Relaxed crystal structures

(H3O)Br (R3m), relaxed in r2SCAN:
{"group": "R3m", "cell": {"a": 5.011, "c": 9.49}, "sites": [["Br", "3a", 0, 0, 0], ["O", "3a", 0, 0, 0.4512], ["H", "9b", 0.8901, 0.1099, 0.4151]]}

Ba2OBr2 (Ibam), relaxed in r2SCAN:
{"group": "Ibam", "cell": {"a": 7.326, "b": 13.123, "c": 6.616}, "sites": [["Ba", "8j", 0.1866, 0.0977, 0], ["O", "4a", 0, 0, 0.25], ["Br", "8j", 0.1517, 0.353, 0]]}

Ba(BrO3)2 (Fdd2), relaxed in r2SCAN:
{"group": "Fdd2", "cell": {"a": 13.639, "b": 12.192, "c": 7.846}, "sites": [["Ba", "8a", 0, 0, 0], ["Br", "16b", -0.0203, 0.1952, 0.4435], ["O", "16b", 0.0584, 0.2886, 0.3705], ["O", "16b", 0.9475, 0.1242, 0.2737], ["O", "16b", 0.8828, 0.2731, 0.485]]}

Ba2Br4·H2O (Pmm2), relaxed in r2SCAN:
{"group": "Pmm2", "cell": {"a": 5.45, "b": 5.684, "c": 7.695}, "sites": [["Ba", "1a", 0, 0, 0], ["Ba", "1d", 0.5, 0.5, 0.4674], ["Br", "1b", 0, 0.5, 0.2117], ["Br", "1b", 0, 0.5, 0.7294], ["Br", "1c", 0.5, 0, 0.2246], ["Br", "1c", 0.5, 0, 0.7203], ["O", "1a", 0, 0, 0.4465], ["H", "2e", 0.1399, 0, 0.524]]}

BaBr2·H2O (P21/m), relaxed in r2SCAN:
{"group": "P2_1/m", "cell": {"a": 6.353, "b": 4.626, "c": 9.046, "beta": 106.13}, "sites": [["Ba", "2e", 0.1734, 0.25, 0.7873], ["Br", "2e", 0.2702, 0.75, 0.0633], ["Br", "2e", 0.8226, 0.75, 0.5933], ["O", "2e", 0.3665, 0.75, 0.6974], ["H", "2e", 0.3145, 0.75, 0.5859], ["H", "2e", 0.5253, 0.75, 0.7171]]}

BaBr2·2H2O (P4/nmm), relaxed in r2SCAN:
{"group": "P4/nmm", "origin": 1, "cell": {"a": 5.366, "c": 10.759}, "sites": [["Ba", "2c", 0, 0.5, 0.1877], ["Br", "2a", 0, 0, 0], ["Br", "2c", 0, 0.5, 0.5196], ["O", "4f", 0, 0, 0.3082], ["H", "8i", 0, 0.1428, 0.6349]]}

Ba(OH)Br·2H2O (P4/nmm), relaxed in r2SCAN:
{"group": "P4/nmm", "origin": 1, "cell": {"a": 4.582, "c": 11.842}, "sites": [["Ba", "2c", 0, 0.5, 0.1912], ["Br", "2c", 0, 0.5, 0.9031], ["O", "4f", 0, 0, 0.3257], ["H", "8i", 0, 0.1781, 0.6246], ["O", "2c", 0, 0.5, 0.5695], ["H", "2c", 0, 0.5, 0.4884]]}

BaBr2·2H2O (I4mm), relaxed in r2SCAN:
{"group": "I4mm", "cell": {"a": 4.709, "c": 14.375}, "sites": [["Ba", "2a", 0, 0, 0], ["Br", "2a", 0, 0, 0.4446], ["Br", "2a", 0, 0, 0.7702], ["O", "4b", 0, 0.5, 0.1172], ["H", "8d", 0.3391, 0, 0.6605]]}

BaBr2·2H2O (P4/nmm), relaxed in r2SCAN:
{"group": "P4/nmm", "origin": 1, "cell": {"a": 5.108, "c": 11.145}, "sites": [["Ba", "2c", 0, 0.5, 0.1903], ["Br", "2c", 0, 0.5, 0.8999], ["Br", "2c", 0, 0.5, 0.5204], ["O", "4f", 0, 0, 0.3038], ["H", "8i", 0, 0.1505, 0.6409]]}
